Relaxed structures: Fm-3m HfN(100) on Fm-3m TaN(100)

1 cell of HfN(100) on 1 of TaN(100), with [01-1] along [011]; the film is strained by −2.8% and −2.8% in the plane and +1.0% along its normal. The learned potential PET-MAD placed the film on the substrate, for up to three pairs of terminations. DFT then relaxed up to 6 Å on each side of the interface, with the rest of the substrate held and the rest of the film rigid, and the same atoms of each slab alone.

The slab of Fm-3m TaN(100) alone (6 N and 6 Ta atoms), relaxed in r2SCAN+rVV10:
12
Lattice="3.1032 0 0 0 3.1032 0 0 0 25.6" pbc="T T F"
N 2.826 3.003 7.032
Ta 1.272 1.448 7.393
Ta 2.865 3.025 9.319
N 1.314 1.476 9.57
N 2.802 3.011 11.573
Ta 1.259 1.462 11.785
Ta 0.101 3.041 13.729
N 1.628 1.488 14.076
N 3.095 3.03 16.049
Ta 1.543 1.478 16.278
Ta 0.057 3.028 18.201
N 1.604 1.477 18.597

The strained slab of Fm-3m HfN(100) alone (6 Hf and 6 N atoms), relaxed in r2SCAN+rVV10:
12
Lattice="3.1032 0 0 0 3.1032 0 0 0 25.6" pbc="T T F"
N 2.939 3.087 7.028
Hf 1.388 1.535 7.242
N 1.388 1.535 9.348
Hf 2.939 3.087 9.452
Hf 1.389 1.536 11.585
N 2.94 3.087 11.736
N 1.389 1.536 13.934
Hf 2.94 3.087 13.934
Hf 1.39 1.534 16.208
N 2.943 3.086 16.215
Hf 2.945 3.087 18.385
N 1.395 1.535 18.619
